Relaxed structures from a DFT study of a Si vacancy near the interface of SiO2 on Si(001) under 1.5% biaxial tension

They can include metastable forms and reference structures, such as a clean host or a free molecule. Learned potentials proposed many of the starting structures, and made any amorphous part.

A periodic cell (H6O69Si132), relaxed in r2SCAN:
207
Lattice="11.0519 0 0 0 11.0519 0 0.5807 0.1501 29.684" pbc="T T T"
O 2.854 8.289 0.162
O 8.453 2.708 0.266
Si 4.448 4.164 0.646
Si 1.697 7.189 0.618
Si 3.978 9.424 0.625
Si 1.3 1.26 0.715
Si 7.578 7.468 0.75
Si 9.289 9.216 0.702
Si 7.351 1.577 0.77
Si 9.568 3.784 0.857
Si 2.862 5.476 1.854
Si 8.434 5.564 1.948
Si 0.082 8.296 1.945
Si 5.663 8.294 1.911
Si 5.744 2.782 2.034
Si 2.85 11.034 1.964
Si 8.415 10.972 2.054
Si 0.048 2.612 2.169
Si 4.29 6.832 3.244
Si 4.283 1.36 3.291
Si 1.508 4.107 3.296
Si 9.853 6.847 3.338
Si 1.461 9.66 3.328
Si 7.071 4.182 3.369
Si 6.947 9.668 3.365
Si 9.77 1.232 3.481
Si 2.891 2.727 4.646
Si 2.881 8.226 4.601
Si 8.393 8.237 4.642
Si 8.405 2.721 4.707
Si 0.151 5.466 4.689
Si 5.625 5.491 4.686
Si 5.608 11.04 4.71
Si 0.126 10.955 4.779
Si 1.516 1.341 6.026
Si 4.257 4.089 6.032
Si 9.813 4.078 6.032
Si 1.525 6.857 6.013
Si 7.022 6.86 6.012
Si 4.231 9.608 6
Si 7.009 1.35 6.05
Si 9.762 9.577 6.059
Si 8.401 5.455 7.346
Si 5.624 8.23 7.347
Si 5.633 2.711 7.393
Si 11.179 2.694 7.383
Si 2.875 5.469 7.381
Si 11.163 8.2 7.376
Si 2.868 10.99 7.36
Si 8.387 10.988 7.386
Si 4.256 1.3 8.711
Si 9.787 1.313 8.731
Si 1.493 4.074 8.732
Si 7.036 4.085 8.725
Si 4.263 6.849 8.725
Si 9.775 6.81 8.709
Si 1.483 9.61 8.706
Si 6.995 9.587 8.713
Si 8.377 8.181 10.041
Si 2.901 2.694 10.057
Si 8.4 2.689 10.082
Si 11.125 5.424 10.069
Si 5.657 5.465 10.066
Si 2.862 8.238 10.056
Si 5.604 10.947 10.056
Si 11.161 10.97 10.071
Si 1.526 1.306 11.389
Si 6.99 1.267 11.367
Si 4.306 4.063 11.405
Si 1.466 6.829 11.353
Si 9.748 9.557 11.37
Si 9.757 4.07 11.476
Si 7.014 6.827 11.456
Si 4.233 9.59 11.454
Si 5.65 2.622 12.75
Si 11.219 2.677 12.731
Si 2.895 5.49 12.665
Si 11.089 8.138 12.708
Si 8.338 10.907 12.693
Si 5.633 8.207 12.806
Si 2.867 10.998 12.801
Si 8.324 5.419 12.863
Si 9.786 1.218 13.917
Si 1.604 4.099 14.022
Si 1.368 9.567 13.989
Si 4.149 6.888 14.115
Si 4.257 1.325 14.187
Si 7.006 3.918 14.205
Si 9.719 6.846 14.174
Si 6.988 9.599 14.162
Si 8.577 2.58 15.349
Si 11.081 10.918 15.319
Si 3.256 3.091 15.44
Si 11.201 5.393 15.362
O 4.816 6.015 15.352
Si 2.845 8.371 15.354
Si 5.679 11.046 15.544
Si 8.375 8.265 15.551
Si 5.239 4.473 15.719
O 1.152 0.91 15.938
Si 1.492 6.896 16.509
Si 10.304 3.629 16.605
Si 7.432 1.138 16.799
Si 4.144 9.71 16.763
Si 9.537 9.878 16.773
O 2.514 2.787 16.924
Si 1.016 2.108 17.025
Si 7.114 7.221 17.211
O 5.676 4.26 17.278
O 8.48 11.028 17.307
H 3.237 10.618 17.524
H 9.868 4.034 17.957
O 1.04 7.367 17.983
O 7.019 2.099 18.067
O 10.15 9.141 18.106
Si 5.621 8.636 18.207
O 0.59 1.37 18.406
Si 6.547 3.605 18.485
Si 10.777 7.836 18.838
O 7.789 4.588 18.866
O 9.793 6.552 18.905
Si 8.181 6.193 19.032
O 6.093 10.039 18.973
O 4.981 7.69 19.404
O 5.59 3.44 19.769
Si 11.179 1.334 19.957
O 9.564 1.214 20.203
O 11.316 8.342 20.274
O 4.869 0.93 20.38
Si 5.801 10.663 20.435
O 0.644 2.731 20.563
O 7.881 6.517 20.61
O 0.76 11.022 20.601
Si 4.782 2.494 20.8
O 3.242 2.939 20.797
Si 4.738 7.921 20.987
O 7.224 11.121 21.043
O 1.761 5.119 21.087
Si 11.145 9.665 21.205
Si 8.784 0.301 21.315
O 3.208 7.471 21.292
O 5.052 9.495 21.305
Si 1.827 3.493 21.354
O 9.549 9.923 21.372
O 5.691 6.986 21.9
Si 2.463 6.239 22.037
Si 7.161 6.324 22.041
O 5.443 2.681 22.267
O 7.096 4.751 22.458
O 0.774 9.359 22.631
O 8.912 1.015 22.755
O 3.583 5.386 22.841
O 1.549 3.101 22.89
O 1.419 6.845 23.105
O 7.922 7.131 23.219
Si 6.324 3.579 23.278
H 2.017 3.543 23.606
Si 0.741 8.172 23.729
O 7.301 2.579 24.102
O 10.285 7.802 24.11
Si 8.236 1.252 24.196
O 5.364 4.304 24.367
Si 4.024 5.196 24.373
Si 8.814 7.357 24.543
O 7.384 10.969 24.637
O 2.788 4.366 25.04
O 4.246 6.641 25.052
O 1.505 8.662 25.052
O 9.465 1.539 25.215
O 8.891 5.937 25.34
O 5.67 8.897 25.424
O 8.212 8.561 25.467
Si 7.075 9.711 25.638
H 2.967 10.675 25.558
O 0.817 2.746 25.852
Si 4.753 7.742 26.13
Si 2.306 9.516 26.167
Si 10.375 2.27 26.329
Si 2.089 3.638 26.308
O 9.594 3.653 26.726
Si 9.156 5.224 26.77
O 3.457 8.501 26.76
O 3.218 2.7 26.983
O 5.433 4.187 27.122
O 7.021 10.373 27.123
O 5.606 6.884 27.232
O 1.655 4.814 27.315
O 1.256 10.07 27.284
O 10.615 1.141 27.489
O 5.43 1.466 27.465
O 10.357 6.069 27.492
O 7.769 5.329 27.594
Si 4.658 2.87 27.695
Si 6.177 5.473 27.81
Si 6.231 0.245 28.19
Si 11.271 10.89 28.23
Si 0.62 5.558 28.299
O 10.148 9.858 28.814
O 1.444 6.764 28.996
H 7.865 7.374 29.002
O 5.195 10.338 28.997
O 7.316 0.946 29.158
O 4.46 3.183 29.274
H 2.441 2.316 29.392
O 11.135 4.462 29.351
O 5.877 5.396 29.41
O 0.971 0.322 29.575

A periodic cell (H6O69Si132), relaxed in r2SCAN:
207
Lattice="11.0519 0 0 0 11.0519 0 0.5807 0.1501 29.684" pbc="T T T"
O 2.862 8.319 0.148
O 8.461 2.743 0.244
Si 4.459 4.179 0.633
Si 1.7 7.22 0.592
Si 3.987 9.448 0.62
Si 1.319 1.275 0.695
Si 7.367 1.603 0.746
Si 7.591 7.497 0.743
Si 9.3 9.241 0.706
Si 9.576 3.818 0.836
Si 2.873 5.508 1.824
Si 8.454 5.599 1.937
Si 0.102 8.332 1.935
Si 5.678 8.327 1.901
Si 2.876 0.02 1.954
Si 5.771 2.816 2.018
Si 8.435 11.011 2.041
Si 0.066 2.645 2.137
Si 4.303 6.864 3.221
Si 4.31 1.402 3.275
Si 1.523 4.146 3.266
Si 9.875 6.887 3.324
Si 1.484 9.701 3.314
Si 6.965 9.71 3.347
Si 7.094 4.222 3.354
Si 9.793 1.276 3.462
Si 2.921 2.783 4.617
Si 2.911 8.27 4.583
Si 8.421 8.289 4.621
Si 5.638 0.037 4.693
Si 8.436 2.77 4.69
Si 0.181 5.512 4.668
Si 5.65 5.539 4.664
Si 0.158 11.009 4.761
Si 1.555 1.404 5.995
Si 7.042 1.402 6.031
Si 4.288 4.14 6.012
Si 9.843 4.135 6.011
Si 1.557 6.905 5.993
Si 7.042 6.921 5.985
Si 9.793 9.631 6.037
Si 4.263 9.66 5.979
Si 8.425 5.521 7.31
Si 5.667 8.303 7.334
Si 2.908 11.057 7.327
Si 0.176 2.763 7.354
Si 5.665 2.76 7.374
Si 2.924 5.534 7.363
Si 0.148 8.26 7.35
Si 8.431 11.054 7.367
Si 4.3 1.342 8.701
Si 9.847 1.381 8.696
Si 1.548 4.136 8.708
Si 7.065 4.151 8.686
Si 4.302 6.931 8.708
Si 9.799 6.876 8.669
Si 1.52 9.691 8.665
Si 7.045 9.664 8.706
Si 2.942 2.735 10.036
Si 8.464 2.775 10.024
Si 5.698 5.536 10.032
Si 11.177 5.518 10.01
Si 8.436 8.264 10.024
Si 2.907 8.352 10.023
Si 5.664 11.017 10.078
Si 11.207 11.037 10.052
Si 7.1 1.368 11.341
Si 1.464 6.983 11.278
Si 1.581 1.339 11.388
Si 4.317 4.148 11.354
Si 9.846 4.13 11.407
Si 7.071 6.899 11.408
Si 9.806 9.641 11.374
Si 4.292 9.641 11.485
Si 2.843 5.588 12.536
Si 11.24 2.712 12.699
Si 5.753 2.781 12.694
Si 11.18 8.286 12.741
Si 8.387 10.981 12.699
Si 8.492 5.576 12.779
Si 5.646 8.16 12.822
Si 2.947 11.084 12.847
Si 1.542 4.228 13.914
Si 9.868 1.253 13.956
Si 7.271 4.025 14.018
Si 4.392 1.518 14.128
Si 4.257 6.617 14.077
Si 1.562 9.576 14.111
Si 6.988 9.644 14.109
Si 9.821 6.958 14.187
Si 3.581 3.631 14.899
Si 8.62 2.672 15.394
Si 11.264 5.501 15.384
Si 2.967 8.114 15.429
Si 11.253 11.024 15.425
Si 8.401 8.364 15.52
Si 5.685 11.096 15.492
O 1.246 1.119 16.046
Si 10.329 3.752 16.626
Si 7.393 1.18 16.749
Si 4.148 9.709 16.681
Si 1.75 6.601 16.795
Si 9.577 9.97 16.795
Si 7.014 7.266 17.071
Si 0.955 2.205 17.238
Si 3.434 4.013 17.166
H 3.135 10.587 17.338
O 8.486 11.116 17.28
O 2.787 5.493 17.431
O 2.364 2.887 17.738
O 4.912 3.964 17.841
H 9.812 4.176 17.944
O 6.814 2.096 17.974
O 0.964 7.331 18.018
O 10.085 9.153 18.123
Si 5.555 8.681 18.199
O 11.328 1.29 18.401
Si 6.271 3.491 18.61
O 7.468 4.596 18.639
O 9.622 6.543 18.769
Si 10.675 7.788 18.794
Si 8.015 6.144 18.908
O 6.093 9.993 19.065
O 4.915 7.661 19.337
Si 11.058 1.228 19.99
O 5.817 3.185 20.119
O 9.459 1.149 20.31
O 11.119 8.227 20.291
O 7.794 6.36 20.521
O 4.784 0.783 20.582
O 0.659 2.574 20.581
Si 5.756 10.544 20.553
O 0.654 10.893 20.556
O 3.275 2.892 20.837
Si 4.671 7.79 20.936
Si 4.774 2.344 21.017
O 1.696 4.986 21.123
O 3.139 7.334 21.224
Si 11.053 9.557 21.217
O 7.153 11.015 21.202
Si 8.713 0.238 21.44
Si 1.819 3.363 21.379
O 5.004 9.334 21.35
O 9.485 9.867 21.513
O 5.621 6.815 21.807
Si 2.411 6.13 22.03
Si 7.1 6.184 21.974
O 7.046 4.622 22.437
O 5.315 2.548 22.531
O 0.779 9.26 22.598
O 8.864 1.022 22.836
O 3.556 5.315 22.839
O 1.566 2.953 22.916
O 1.391 6.756 23.113
O 7.854 7.024 23.142
Si 6.285 3.533 23.377
H 2.032 3.415 23.621
Si 0.694 8.088 23.707
O 10.213 7.743 24.01
O 7.29 2.588 24.231
Si 8.209 1.249 24.284
O 5.381 4.377 24.426
Si 3.997 5.197 24.377
Si 8.747 7.299 24.462
O 7.345 10.964 24.679
O 2.783 4.339 25.045
O 4.173 6.664 25.021
O 1.399 8.577 25.067
O 9.453 1.509 25.289
O 8.858 5.901 25.297
O 8.145 8.509 25.383
O 5.616 8.906 25.436
H 2.878 10.605 25.438
Si 7.042 9.68 25.64
O 0.808 2.752 25.885
Si 4.695 7.742 26.117
Si 2.234 9.479 26.122
Si 2.091 3.636 26.328
Si 10.368 2.28 26.372
O 9.577 3.664 26.739
Si 9.145 5.237 26.746
O 3.396 8.496 26.745
O 3.223 2.698 27
O 5.452 4.172 27.125
O 7.031 10.325 27.137
O 5.556 6.871 27.202
O 1.223 10.09 27.245
O 1.674 4.834 27.318
O 5.448 1.457 27.447
O 10.364 6.088 27.434
O 10.621 1.179 27.552
O 7.765 5.376 27.578
Si 4.673 2.859 27.696
Si 6.169 5.481 27.791
Si 6.252 0.24 28.179
Si 11.278 10.901 28.237
Si 0.619 5.595 28.269
O 10.153 9.873 28.816
O 1.434 6.808 28.97
H 7.881 7.406 28.994
O 5.204 10.357 28.994
O 7.337 0.957 29.138
O 4.486 3.173 29.278
O 11.125 4.51 29.326
H 2.437 2.324 29.354
O 5.876 5.415 29.392
O 1.015 0.298 29.574

A periodic cell (H6O69Si132), relaxed in r2SCAN:
207
Lattice="11.0519 0 0 0 11.0519 0 0.5807 0.1501 29.684" pbc="T T T"
O 2.868 8.278 0.173
O 8.466 2.701 0.27
Si 1.707 7.18 0.63
Si 3.99 9.414 0.643
Si 1.323 1.25 0.721
Si 4.458 4.165 0.657
Si 9.304 9.215 0.721
Si 7.362 1.572 0.778
Si 7.598 7.464 0.764
Si 9.585 3.778 0.853
Si 2.88 5.474 1.874
Si 5.683 8.29 1.926
Si 5.763 2.784 2.044
Si 8.462 5.559 1.956
Si 0.102 8.295 1.961
Si 2.87 11.028 1.98
Si 8.431 10.972 2.07
Si 0.067 2.609 2.168
Si 4.305 1.356 3.306
Si 1.527 4.097 3.31
Si 4.316 6.828 3.263
Si 1.486 9.656 3.346
Si 7.1 4.181 3.38
Si 9.877 6.842 3.354
Si 6.968 9.663 3.382
Si 9.795 1.234 3.491
Si 2.912 8.227 4.62
Si 2.914 2.72 4.665
Si 8.435 2.724 4.722
Si 0.179 5.462 4.707
Si 5.663 5.492 4.704
Si 8.42 8.235 4.66
Si 5.634 11.039 4.727
Si 0.154 10.959 4.793
Si 4.294 4.083 6.038
Si 1.563 6.853 6.027
Si 7.055 6.864 6.044
Si 4.263 9.607 6.025
Si 1.543 1.335 6.058
Si 7.042 1.35 6.062
Si 9.842 4.079 6.055
Si 9.795 9.578 6.071
Si 0.16 2.701 7.414
Si 5.664 2.706 7.406
Si 2.931 5.473 7.388
Si 8.44 5.457 7.38
Si 0.148 8.199 7.384
Si 5.661 8.24 7.384
Si 2.901 10.981 7.395
Si 8.424 10.992 7.397
Si 4.297 1.294 8.74
Si 1.557 4.088 8.736
Si 7.053 4.085 8.74
Si 9.83 6.82 8.735
Si 1.52 9.585 8.737
Si 7.041 9.606 8.743
Si 9.81 1.315 8.754
Si 4.307 6.844 8.761
Si 2.958 2.714 10.071
Si 8.408 2.693 10.097
Si 11.219 5.447 10.078
Si 5.706 5.47 10.112
Si 2.896 8.207 10.108
Si 8.419 8.19 10.06
Si 5.654 10.959 10.106
Si 11.198 10.961 10.079
Si 1.58 1.305 11.364
Si 6.984 1.323 11.448
Si 9.807 4.103 11.403
Si 9.791 9.558 11.392
Si 4.346 4.071 11.459
Si 1.538 6.799 11.471
Si 7.107 6.812 11.49
Si 4.305 9.54 11.478
Si 11.204 2.672 12.627
Si 8.357 10.916 12.688
Si 2.974 5.43 12.821
Si 11.133 8.163 12.764
Si 2.938 11.003 12.76
Si 5.742 2.787 12.884
Si 8.453 5.402 12.863
Si 5.671 8.12 12.859
Si 9.767 1.296 13.875
Si 1.505 4.022 14.023
Si 1.478 9.596 13.986
Si 7.013 9.583 14.132
Si 4.351 1.308 14.176
Si 9.831 6.813 14.247
Si 6.992 4.249 14.32
Si 4.311 6.759 14.313
Si 11.113 10.993 15.19
Si 8.55 2.715 15.268
Si 2.565 2.363 15.353
Si 2.863 8.339 15.356
Si 0.326 5.434 15.501
Si 8.364 8.25 15.538
Si 5.738 11.027 15.539
O 1.169 1.176 15.809
Si 4.974 5.845 16.519
Si 10.216 3.736 16.635
Si 7.455 1.223 16.701
Si 4.096 9.791 16.721
Si 9.566 9.939 16.731
Si 1.965 6.708 16.754
O 2.392 2.766 16.977
Si 0.835 2.21 17.16
O 5.435 4.397 17.199
O 3.414 6.002 17.177
Si 6.882 7.288 17.178
O 8.527 11.12 17.26
H 3.178 10.78 17.365
O 6.886 2.212 17.893
H 9.745 4.096 17.986
O 10.272 9.168 17.997
O 1.113 7.232 18.058
Si 6.373 3.695 18.339
Si 5.505 8.789 18.256
O 0.444 1.228 18.372
O 7.637 4.667 18.72
O 9.662 6.649 18.728
Si 10.81 7.811 18.736
Si 8.074 6.239 18.954
O 6.135 10.085 19.053
O 4.897 7.782 19.415
O 5.502 3.466 19.679
Si 11.104 1.28 19.959
O 9.5 1.207 20.248
O 11.223 8.299 20.227
O 4.834 0.956 20.375
O 0.636 2.696 20.461
O 7.849 6.53 20.549
Si 5.769 10.702 20.505
O 0.689 10.976 20.595
Si 4.748 2.531 20.755
O 3.202 2.947 20.791
Si 4.687 7.956 21.012
O 1.712 5.112 21.076
O 7.165 0.112 21.165
Si 11.067 9.605 21.173
Si 1.773 3.482 21.314
O 3.17 7.472 21.322
O 4.992 9.53 21.346
O 9.473 9.884 21.349
Si 8.745 0.282 21.371
O 5.682 7.016 21.875
Si 2.425 6.22 22.036
Si 7.152 6.345 22.001
O 5.438 2.729 22.204
O 7.091 4.774 22.42
O 0.715 9.304 22.588
O 8.957 0.96 22.814
O 1.447 3.077 22.838
O 3.557 5.365 22.822
O 1.383 6.811 23.116
Si 6.322 3.595 23.237
O 7.937 7.136 23.177
H 1.919 3.495 23.567
Si 0.718 8.154 23.722
O 7.298 2.578 24.041
O 10.273 7.797 24.146
Si 8.22 1.249 24.218
O 5.363 4.306 24.337
Si 4.007 5.177 24.354
Si 8.789 7.354 24.534
O 7.34 10.983 24.651
O 2.78 4.328 25.014
O 4.225 6.622 25.037
O 1.512 8.687 25.008
O 9.421 1.55 25.262
O 8.859 5.937 25.338
O 8.171 8.56 25.442
O 5.633 8.895 25.424
Si 7.039 9.711 25.64
H 2.979 10.673 25.576
O 0.805 2.739 25.857
Si 4.725 7.725 26.122
Si 2.295 9.513 26.158
Si 2.083 3.633 26.304
Si 10.363 2.276 26.354
O 9.594 3.668 26.738
Si 9.148 5.237 26.775
O 3.424 8.475 26.751
O 3.212 2.706 26.994
O 5.436 4.179 27.121
O 7.003 10.361 27.128
O 5.587 6.873 27.219
O 1.649 4.83 27.287
O 1.232 10.063 27.262
O 10.614 1.148 27.511
O 5.425 1.461 27.477
O 10.356 6.083 27.486
O 7.763 5.341 27.6
Si 4.655 2.868 27.705
Si 6.17 5.471 27.81
Si 6.229 0.241 28.203
Si 11.275 10.888 28.237
Si 0.621 5.561 28.292
O 10.156 9.86 28.832
O 1.452 6.752 29.007
H 7.885 7.374 29.015
O 5.197 10.334 29.012
O 7.322 0.941 29.164
O 4.467 3.186 29.284
O 11.136 4.451 29.329
H 2.463 2.307 29.4
O 5.873 5.4 29.409
O 1.005 0.31 29.566

A periodic cell (H6O69Si132, charge +1, net moment 1 μB), relaxed in r2SCAN:
207
Lattice="11.0519 0 0 0 11.0519 0 0.5807 0.1501 29.684" pbc="T T T"
O 2.855 8.284 0.165
O 8.456 2.704 0.267
Si 4.445 4.161 0.648
Si 1.697 7.185 0.618
Si 3.977 9.42 0.626
Si 1.3 1.254 0.716
Si 7.578 7.461 0.747
Si 9.286 9.209 0.7
Si 7.352 1.575 0.77
Si 9.572 3.779 0.855
Si 2.862 5.473 1.855
Si 8.436 5.558 1.944
Si 0.081 8.292 1.943
Si 5.664 8.289 1.908
Si 5.745 2.778 2.033
Si 2.85 11.028 1.964
Si 8.416 10.967 2.051
Si 0.051 2.609 2.169
Si 4.292 6.827 3.241
Si 4.285 1.354 3.288
Si 1.51 4.102 3.295
Si 9.855 6.841 3.334
Si 1.462 9.653 3.326
Si 7.074 4.176 3.366
Si 6.949 9.661 3.361
Si 9.773 1.225 3.476
Si 2.894 2.72 4.642
Si 2.884 8.219 4.596
Si 8.395 8.23 4.637
Si 8.408 2.713 4.702
Si 0.153 5.46 4.686
Si 5.629 5.485 4.682
Si 5.61 11.033 4.705
Si 0.128 10.948 4.775
Si 1.519 1.333 6.02
Si 7.012 1.343 6.043
Si 4.261 4.082 6.026
Si 9.817 4.07 6.025
Si 1.529 6.849 6.008
Si 7.026 6.853 6.007
Si 4.234 9.601 5.993
Si 9.764 9.569 6.053
Si 8.406 5.446 7.339
Si 5.627 8.222 7.339
Si 5.638 2.703 7.385
Si 11.182 2.686 7.376
Si 2.879 5.46 7.376
Si 11.166 8.192 7.368
Si 2.871 10.982 7.352
Si 8.39 10.98 7.379
Si 4.261 1.292 8.701
Si 9.791 1.305 8.721
Si 1.498 4.062 8.726
Si 7.042 4.076 8.716
Si 4.268 6.841 8.719
Si 9.783 6.8 8.701
Si 1.486 9.602 8.697
Si 6.998 9.578 8.704
Si 2.906 2.681 10.049
Si 2.865 8.23 10.045
Si 8.383 8.17 10.027
Si 5.607 10.94 10.045
Si 8.406 2.679 10.074
Si 11.133 5.414 10.062
Si 5.664 5.455 10.056
Si 11.164 10.961 10.062
Si 1.477 6.816 11.346
Si 1.529 1.292 11.382
Si 6.996 1.256 11.355
Si 4.312 4.052 11.392
Si 7.024 6.819 11.443
Si 9.749 9.549 11.355
Si 4.233 9.583 11.441
Si 9.767 4.057 11.467
Si 5.652 2.61 12.735
Si 11.226 2.664 12.726
Si 2.91 5.478 12.661
Si 11.094 8.128 12.69
Si 8.343 10.897 12.683
Si 5.637 8.201 12.782
Si 2.871 10.986 12.798
Si 8.328 5.402 12.851
Si 9.791 1.206 13.91
Si 1.621 4.082 14.014
Si 1.365 9.549 13.984
Si 4.183 6.87 14.099
Si 6.976 9.595 14.144
Si 4.26 1.318 14.175
Si 7.016 3.896 14.187
Si 9.731 6.83 14.154
Si 8.584 2.567 15.341
O 4.882 6.027 15.349
Si 2.871 8.353 15.332
Si 11.076 10.903 15.315
Si 3.263 3.074 15.443
Si 11.203 5.359 15.353
Si 8.375 8.254 15.516
Si 5.679 11.047 15.534
Si 5.257 4.465 15.705
O 1.14 0.884 15.954
Si 1.417 6.958 16.453
Si 10.305 3.609 16.615
Si 4.12 9.732 16.747
Si 7.421 1.145 16.789
Si 9.515 9.88 16.781
O 2.518 2.768 16.924
Si 1.018 2.09 17.037
O 5.735 4.338 17.263
Si 7.196 7.358 17.327
O 8.454 11.024 17.305
H 3.197 10.627 17.5
O 1.003 7.423 17.929
O 7.002 2.116 18.045
H 9.872 4.029 17.961
O 10.088 9.138 18.128
Si 5.55 8.692 18.243
O 0.585 1.361 18.416
Si 6.549 3.621 18.481
O 7.808 4.59 18.864
O 9.812 6.553 18.929
Si 10.77 7.86 18.854
O 6.07 10.071 18.983
Si 8.216 6.168 19.091
O 4.943 7.712 19.412
O 5.584 3.462 19.751
Si 11.18 1.347 19.974
O 9.565 1.222 20.212
O 11.342 8.368 20.267
O 4.87 0.956 20.385
O 0.644 2.755 20.55
Si 5.796 10.689 20.46
O 7.896 6.519 20.64
O 0.768 11.042 20.622
Si 4.777 2.522 20.8
O 3.239 2.967 20.778
Si 4.722 7.937 21.011
O 7.229 11.124 21.045
O 1.756 5.139 21.093
Si 11.157 9.68 21.222
Si 8.79 0.305 21.329
O 3.197 7.487 21.316
O 5.045 9.511 21.312
Si 1.826 3.512 21.353
O 9.556 9.925 21.365
O 5.694 6.997 21.891
Si 2.457 6.247 22.059
Si 7.158 6.333 22.074
O 5.441 2.707 22.259
O 7.096 4.76 22.47
O 0.781 9.36 22.641
O 8.916 1.011 22.767
O 3.585 5.393 22.848
O 1.553 3.099 22.881
O 1.409 6.848 23.123
O 7.911 7.148 23.241
Si 6.322 3.585 23.291
H 2.014 3.53 23.61
Si 0.737 8.178 23.749
O 7.295 2.573 24.098
O 10.277 7.817 24.113
Si 8.232 1.248 24.209
O 5.362 4.309 24.375
Si 4.017 5.196 24.385
Si 8.812 7.366 24.566
O 7.377 10.965 24.637
O 2.781 4.355 25.033
O 4.236 6.641 25.061
O 1.503 8.669 25.066
O 9.456 1.538 25.228
O 8.894 5.94 25.348
O 5.667 8.892 25.424
O 8.212 8.567 25.489
Si 7.068 9.712 25.647
H 2.968 10.68 25.566
O 0.81 2.742 25.851
Si 4.748 7.743 26.139
Si 2.308 9.523 26.18
Si 10.371 2.27 26.338
Si 2.08 3.635 26.309
O 9.593 3.654 26.732
Si 9.152 5.224 26.78
O 3.457 8.506 26.77
O 3.209 2.701 26.988
O 5.421 4.191 27.126
O 7.011 10.378 27.126
O 5.603 6.886 27.237
O 1.645 4.82 27.303
O 1.258 10.077 27.296
O 10.612 1.143 27.5
O 5.424 1.47 27.468
O 10.348 6.071 27.506
O 7.761 5.325 27.595
Si 4.649 2.872 27.699
Si 6.171 5.472 27.814
Si 6.224 0.25 28.194
Si 11.265 10.89 28.238
Si 0.618 5.558 28.3
O 10.143 9.852 28.814
O 1.446 6.76 28.997
H 7.865 7.366 29
O 5.189 10.34 29.001
O 7.311 0.947 29.16
O 4.452 3.183 29.28
H 2.439 2.301 29.385
O 11.143 4.455 29.352
O 5.875 5.395 29.415
O 0.956 0.316 29.591
